Relaxed structures from a DFT study of these cases:
- cleavage on the (10-10) plane of Zn (P63/mmc)
- the (10-10) surface of Zn (P63/mmc); cut between atomic planes 1.51 Å apart

They can include metastable forms, forms that only their symmetry keeps from distorting, and reference structures, such as a clean host or a free molecule. Many lattices were held, and may come from another functional. Learned potentials proposed many of the starting structures, and made any amorphous part.

A slab (14 Zn atoms), relaxed in r2SCAN with the first 4 atoms held:
14
Lattice="2.6085 0 0 0 4.9198 0 0 0 26.8" pbc="T T F"
Zn 1.304 1.23 11.521
Zn 1.304 3.69 13.027
Zn 0 1.23 13.78
Zn 0 3.69 15.286
Zn 0 3.69 6.361
Zn 1.304 1.23 6.673
Zn 1.304 3.69 8.632
Zn 0 1.23 9.133
Zn 0 3.69 10.836
Zn 1.304 1.23 15.971
Zn 1.304 3.69 17.674
Zn 0 1.23 18.175
Zn 0 3.69 20.134
Zn 1.304 1.23 20.446

A slab (14 Zn atoms), relaxed in r2SCAN with the first 4 atoms held:
14
Lattice="2.6085 0 0 0 4.9198 0 0 0 26.8" pbc="T T F"
Zn 1.304 1.23 11.521
Zn 1.304 3.69 13.027
Zn 0 1.23 13.78
Zn 0 3.69 15.286
Zn 0 4.137 6.489
Zn 1.304 1.567 6.613
Zn 1.304 3.37 8.664
Zn 0 0.998 9.092
Zn 0 3.732 10.842
Zn 1.304 1.188 15.966
Zn 1.304 3.895 17.711
Zn 0 1.51 18.147
Zn 0 3.349 20.185
Zn 1.304 0.774 20.322

A slab (28 Zn atoms), relaxed in r2SCAN with the first 8 atoms held:
28
Lattice="5.217 0 0 2.6085 4.9198 0 0 0 26.8" pbc="T T F"
Zn 1.304 1.23 11.522
Zn 3.912 1.23 11.522
Zn 3.912 3.69 13.028
Zn 6.521 3.69 13.028
Zn 2.608 1.23 13.781
Zn 5.217 1.23 13.781
Zn 2.608 3.69 15.287
Zn 5.217 3.69 15.287
Zn 2.608 4.118 6.486
Zn 5.217 4.118 6.486
Zn 1.304 1.555 6.618
Zn 3.912 1.555 6.618
Zn 3.912 3.37 8.67
Zn 6.521 3.37 8.67
Zn 2.608 0.997 9.091
Zn 5.217 0.997 9.091
Zn 2.608 3.748 10.845
Zn 5.217 3.748 10.845
Zn 1.304 1.171 15.964
Zn 3.912 1.171 15.964
Zn 3.912 3.922 17.718
Zn 6.521 3.922 17.718
Zn 2.608 1.549 18.139
Zn 5.217 1.549 18.139
Zn 2.608 3.364 20.19
Zn 5.217 3.364 20.19
Zn 1.304 0.801 20.323
Zn 3.912 0.801 20.323
